Relaxed surfaces of AgAlTe2 (I-42d)

Miller indices refer to the conventional cell with roughly a = 6.3 Å, c = 11.8 Å. A slab's termination, or an adsorbate's site, needn't be the most stable one. Unless it was free, the lattice is the bulk crystal's, which may come from another functional.

A (001) slab (6 Ag, 6 Al and 12 Te atoms), relaxed in r2SCAN+rVV10:
24
Lattice="6.3441 0 0 0 6.3441 0 0 0 32.4289" pbc="T T F"
Te 1.417 4.014 6.846
Ag 0.907 5.884 8.667
Al 2.637 3.584 8.932
Te 4.615 4.903 10.036
Te 1.64 1.577 10.305
Al 3.208 0.01 11.73
Ag 6.158 3.272 11.655
Te 4.749 1.477 13.247
Te 1.569 4.87 13.172
Al 0.024 0.007 14.702
Ag 3.155 3.218 14.728
Te 1.475 1.586 16.214
Te 4.92 4.758 16.214
Al 0.024 3.165 17.727
Ag 3.155 6.298 17.701
Te 4.749 1.695 19.182
Te 1.569 4.646 19.257
Al 3.208 3.162 20.699
Ag 6.158 6.244 20.774
Te 1.64 1.596 22.124
Te 4.615 4.613 22.393
Al 2.637 5.933 23.497
Ag 0.907 3.633 23.762
Te 1.417 5.502 25.583

A (110) slab (10 Ag, 10 Al and 20 Te atoms), relaxed in r2SCAN+rVV10 with the first 16 atoms held:
40
Lattice="7.4993 0 0 -2.1325 7.1897 0 0 0 34.772" pbc="T T F"
Te 3.832 2.622 13.929
Al 3.75 0 14.022
Ag -1.066 3.595 14.022
Te -0.873 6.365 14.114
Te 2.877 6.365 16.172
Al 0 0 16.265
Ag 2.683 3.595 16.265
Te 0.082 2.622 16.357
Te -0.984 6.217 18.415
Ag 3.75 0 18.507
Al -1.066 3.595 18.507
Te 3.943 2.77 18.6
Te 0.193 2.77 20.658
Ag 0 0 20.75
Al 2.683 3.595 20.75
Te 2.766 6.217 20.843
Te 2.879 6.408 6.715
Te -0.062 2.694 7.352
Al 6.949 0.203 7.972
Ag 2.323 4.071 7.975
Ag 2.011 7.026 9.243
Te -0.843 6.296 9.443
Al 6.405 3.67 9.536
Te 3.962 2.693 9.68
Te 0.169 2.788 11.684
Ag 0.011 0.003 11.759
Al 2.671 3.569 11.785
Te 2.762 6.204 11.841
Te 3.829 2.609 22.931
Ag -1.055 3.598 23.013
Al 1.605 7.164 22.987
Te -0.897 6.383 23.088
Te 2.896 6.288 25.092
Al 7.472 0.076 25.236
Te 0.224 2.701 25.329
Ag 3.078 3.431 25.529
Ag 3.389 0.476 26.797
Al 5.883 3.798 26.8
Te -1.129 6.289 27.42
Te 3.945 2.813 28.057
